Relaxed structures from a DFT study of these cases:
- Ag in place of one Si atom in the top plane of the Ni/Si-terminated NiSi(111) surface; axes b < a < c
- Ag in place of one Si atom 0.3 Å below the Ni/Si-terminated NiSi(111) surface; axes b < a < c
- Ag in place of one Si atom 2.5 Å below the Ni/Si-terminated NiSi(111) surface; axes b < a < c
- Ag in place of one Si atom 4.9 Å below the Ni/Si-terminated NiSi(111) surface; axes b < a < c

They can include metastable forms, forms that only their symmetry keeps from distorting, and reference structures, such as a clean host or a free molecule. Many lattices were held, and may come from another functional. Learned potentials proposed many of the starting structures, and made any amorphous part.

A slab (1 Ag, 36 Ni and 39 Si atoms), relaxed in rev-vdW-DF2 with the first 26 atoms held:
76
Lattice="10.154 0 0 -0.47 7.5943 0 0 0 24.3" pbc="T T F"
Si 8.977 0.833 5.5
Si 3.665 4.63 5.5
Ni 1.128 0.699 5.714
Ni 5.97 4.496 5.714
Si 5.958 2.223 5.849
Si 0.646 6.02 5.849
Si 3.379 1.497 5.925
Si 8.221 5.294 5.925
Ni 8.209 3.022 6.06
Ni 2.897 6.819 6.06
Si 0.36 2.887 6.274
Si 5.202 6.684 6.274
Ni 7.278 0.711 7.01
Ni 1.966 4.508 7.01
Ni 4.285 3.147 7.279
Ni 9.127 6.944 7.279
Si 1.049 0.97 8.015
Si 5.891 4.768 8.015
Ni 3.354 0.836 8.229
Ni 8.196 4.633 8.229
Si 5.605 1.635 8.44
Si 8.184 2.361 8.365
Si 0.293 5.432 8.44
Si 2.872 6.158 8.365
Ni 0.281 3.159 8.575
Ni 5.123 6.956 8.575
Si 2.585 3.022 8.778
Si 7.427 6.818 8.77
Ni 9.507 0.855 9.553
Ni 4.187 4.653 9.552
Ni 6.494 3.297 9.797
Ni 1.184 7.091 9.798
Si 3.243 1.128 10.535
Si 8.081 4.935 10.522
Ni 5.565 1.001 10.745
Ni 0.248 4.801 10.75
Si 7.815 1.781 10.936
Si 0.225 2.53 10.887
Si 5.051 6.325 10.901
Si 2.497 5.58 10.968
Ni 2.474 3.306 11.099
Ni 7.312 7.099 11.081
Si 4.789 3.174 11.309
Si 9.634 6.977 11.314
Ni 1.535 1.022 12.048
Ni 6.369 4.81 12.033
Ni 8.688 3.461 12.272
Ni 3.375 7.246 12.304
Si 5.44 1.279 13.058
Si 0.137 5.08 13.078
Ni 7.748 1.156 13.211
Ni 2.441 4.948 13.268
Si 2.385 2.697 13.423
Si 7.258 6.47 13.391
Si 9.988 1.962 13.491
Si 4.667 5.738 13.53
Ni 4.672 3.463 13.592
Ni 9.504 7.27 13.589
Si 6.99 3.33 13.787
Si 1.668 7.116 13.822
Ni 3.69 1.192 14.489
Ni 8.575 4.992 14.552
Ni 5.654 7.403 14.777
Ni 0.747 3.637 14.881
Si 7.572 1.385 15.605
Ni 9.905 1.381 15.715
Ni 4.622 5.039 15.725
Si 2.296 5.287 15.678
Si 4.585 2.778 15.925
Si 2.04 2.038 15.953
Ni 6.746 3.59 15.99
Si 6.835 5.888 16.016
Si 9.238 6.746 15.971
Ni 1.257 7.359 15.99
Si 8.996 3.395 16.227
Ag 3.853 7.412 16.635

A slab (1 Ag, 36 Ni and 39 Si atoms), relaxed in rev-vdW-DF2 with the first 26 atoms held:
76
Lattice="10.154 0 0 -0.47 7.5943 0 0 0 24.3" pbc="T T F"
Si 8.977 0.833 5.5
Si 3.665 4.63 5.5
Ni 1.128 0.699 5.714
Ni 5.97 4.496 5.714
Si 5.958 2.223 5.849
Si 0.646 6.02 5.849
Si 3.379 1.497 5.925
Si 8.221 5.294 5.925
Ni 8.209 3.022 6.06
Ni 2.897 6.819 6.06
Si 0.36 2.887 6.274
Si 5.202 6.684 6.274
Ni 7.278 0.711 7.01
Ni 1.966 4.508 7.01
Ni 4.285 3.147 7.279
Ni 9.127 6.944 7.279
Si 1.049 0.97 8.015
Si 5.891 4.768 8.015
Ni 3.354 0.836 8.229
Ni 8.196 4.633 8.229
Si 5.605 1.635 8.44
Si 8.184 2.361 8.365
Si 0.293 5.432 8.44
Si 2.872 6.158 8.365
Ni 0.281 3.159 8.575
Ni 5.123 6.956 8.575
Si 2.583 3.022 8.774
Si 7.426 6.814 8.767
Ni 4.189 4.654 9.549
Ni 9.504 0.85 9.556
Ni 6.499 3.297 9.801
Ni 1.169 7.091 9.808
Si 3.226 1.141 10.526
Si 8.089 4.929 10.53
Ni 5.552 1.001 10.727
Ni 0.252 4.8 10.767
Si 7.806 1.767 10.948
Si 0.217 2.524 10.9
Si 2.499 5.583 10.945
Si 5.049 6.328 10.886
Ni 2.468 3.309 11.091
Ni 7.299 7.093 11.073
Si 4.784 3.17 11.295
Si 9.619 6.981 11.343
Ni 6.369 4.814 12.034
Ni 1.53 1.027 12.057
Ni 8.689 3.432 12.272
Ni 3.362 7.264 12.278
Si 5.452 1.286 13.038
Si 0.105 5.088 13.085
Ni 7.761 1.135 13.247
Ni 2.415 4.948 13.225
Si 2.39 2.688 13.428
Si 7.273 6.469 13.397
Si 9.985 1.929 13.543
Si 4.658 5.749 13.47
Ni 4.657 3.475 13.567
Ni 9.508 7.242 13.62
Si 6.959 3.282 13.772
Si 1.664 7.135 13.816
Ni 3.766 1.213 14.528
Ni 8.5 4.861 14.484
Ni 5.573 7.427 14.811
Ni 0.737 3.659 14.877
Si 2.291 5.222 15.631
Si 7.593 1.359 15.658
Ni 4.662 5.178 15.703
Ni 9.973 1.359 15.778
Si 4.51 2.944 15.941
Si 6.916 5.915 15.906
Si 2.097 2.146 16.033
Ni 6.715 3.6 15.976
Ni 1.557 7.479 15.995
Si 8.997 3.348 16.213
Si 3.753 7.207 16.221
Ag 9.427 6.381 16.356

A slab (1 Ag, 36 Ni and 39 Si atoms), relaxed in rev-vdW-DF2 with the first 26 atoms held:
76
Lattice="10.154 0 0 -0.47 7.5943 0 0 0 24.3" pbc="T T F"
Si 8.977 0.833 5.5
Si 3.665 4.63 5.5
Ni 1.128 0.699 5.714
Ni 5.97 4.496 5.714
Si 5.958 2.223 5.849
Si 0.646 6.02 5.849
Si 3.379 1.497 5.925
Si 8.221 5.294 5.925
Ni 8.209 3.022 6.06
Ni 2.897 6.819 6.06
Si 0.36 2.887 6.274
Si 5.202 6.684 6.274
Ni 7.278 0.711 7.01
Ni 1.966 4.508 7.01
Ni 4.285 3.147 7.279
Ni 9.127 6.944 7.279
Si 1.049 0.97 8.015
Si 5.891 4.768 8.015
Ni 3.354 0.836 8.229
Ni 8.196 4.633 8.229
Si 5.605 1.635 8.44
Si 8.184 2.361 8.365
Si 0.293 5.432 8.44
Si 2.872 6.158 8.365
Ni 0.281 3.159 8.575
Ni 5.123 6.956 8.575
Si 2.585 3.026 8.775
Si 7.432 6.826 8.792
Ni 9.509 0.855 9.563
Ni 4.189 4.661 9.551
Ni 6.493 3.295 9.792
Ni 1.197 7.078 9.801
Si 3.245 1.141 10.515
Si 8.076 4.925 10.529
Ni 5.574 1.022 10.738
Ni 0.25 4.806 10.752
Si 0.19 2.56 10.875
Si 5.057 6.343 10.877
Si 7.813 1.784 10.967
Si 2.483 5.572 11.041
Ni 2.468 3.308 11.085
Ni 7.324 7.098 11.127
Si 4.773 3.182 11.292
Si 9.644 6.948 11.318
Ni 1.471 1.043 11.923
Ni 6.342 4.81 12.022
Ni 3.42 7.271 12.227
Ni 8.695 3.467 12.293
Si 5.426 1.299 13.056
Si 0.136 5.111 13.124
Ni 7.693 1.15 13.248
Ni 2.411 4.805 13.337
Si 9.981 1.869 13.427
Si 2.41 2.543 13.414
Si 7.087 6.456 13.44
Si 4.585 5.742 13.469
Ni 9.226 7.2 13.539
Ni 4.663 3.489 13.559
Si 6.954 3.306 13.767
Ag 1.588 7.217 13.996
Ni 8.491 4.942 14.519
Ni 3.859 1.327 14.648
Ni 0.703 3.51 14.853
Ni 5.472 7.401 14.871
Si 7.442 1.377 15.648
Ni 9.837 1.283 15.651
Ni 4.503 5.2 15.733
Si 2.088 5.123 15.765
Si 9.22 6.654 15.937
Si 1.978 1.852 16.014
Si 4.473 3 15.961
Ni 6.671 3.638 15.965
Si 6.815 5.913 16.017
Si 8.932 3.317 16.147
Si 3.423 7.183 16.113
Ni 1.179 7.228 16.537

A slab (1 Ag, 36 Ni and 39 Si atoms), relaxed in rev-vdW-DF2 with the first 26 atoms held:
76
Lattice="10.154 0 0 -0.47 7.5943 0 0 0 24.3" pbc="T T F"
Si 8.977 0.833 5.5
Si 3.665 4.63 5.5
Ni 1.128 0.699 5.714
Ni 5.97 4.496 5.714
Si 5.958 2.223 5.849
Si 0.646 6.02 5.849
Si 3.379 1.497 5.925
Si 8.221 5.294 5.925
Ni 8.209 3.022 6.06
Ni 2.897 6.819 6.06
Si 0.36 2.887 6.274
Si 5.202 6.684 6.274
Ni 7.278 0.711 7.01
Ni 1.966 4.508 7.01
Ni 4.285 3.147 7.279
Ni 9.127 6.944 7.279
Si 1.049 0.97 8.015
Si 5.891 4.768 8.015
Ni 3.354 0.836 8.229
Ni 8.196 4.633 8.229
Si 5.605 1.635 8.44
Si 8.184 2.361 8.365
Si 0.293 5.432 8.44
Si 2.872 6.158 8.365
Ni 0.281 3.159 8.575
Ni 5.123 6.956 8.575
Si 2.571 3.023 8.773
Si 7.431 6.801 8.789
Ni 9.447 0.876 9.435
Ni 4.165 4.631 9.535
Ni 1.237 7.081 9.713
Ni 6.496 3.286 9.815
Si 3.2 1.134 10.53
Si 8.072 4.958 10.556
Ni 5.489 0.993 10.736
Ni 0.22 4.652 10.757
Si 7.794 1.694 10.913
Si 0.221 2.391 10.903
Si 2.403 5.554 10.936
Si 4.93 6.29 10.895
Ni 2.451 3.297 11.084
Ni 7.042 7.04 11.053
Si 4.754 3.151 11.305
Ag 9.543 7.03 11.449
Ni 6.312 4.776 12.046
Ni 1.637 1.091 12.163
Ni 8.655 3.389 12.259
Ni 3.312 7.224 12.281
Si 5.387 1.251 13.062
Si 0.031 5.065 13.096
Ni 7.698 1.092 13.209
Ni 2.365 4.945 13.234
Si 7.212 6.44 13.404
Si 9.951 1.859 13.529
Si 2.351 2.736 13.471
Si 4.618 5.72 13.481
Ni 4.629 3.449 13.603
Si 6.951 3.269 13.753
Si 1.57 7.074 13.788
Ni 9.42 7.212 13.968
Ni 3.638 1.15 14.504
Ni 8.476 4.922 14.604
Ni 0.627 3.58 14.887
Ni 5.477 7.379 14.863
Si 7.472 1.348 15.62
Si 2.136 5.141 15.664
Ni 4.514 5.149 15.721
Ni 9.835 1.374 15.845
Ni 6.574 3.565 15.929
Si 1.98 2.056 16.036
Si 4.351 2.909 15.954
Si 6.792 5.857 16.026
Ni 1.24 7.359 15.988
Si 9.14 6.715 16.191
Si 3.517 7.145 16.191
Si 8.843 3.353 16.272
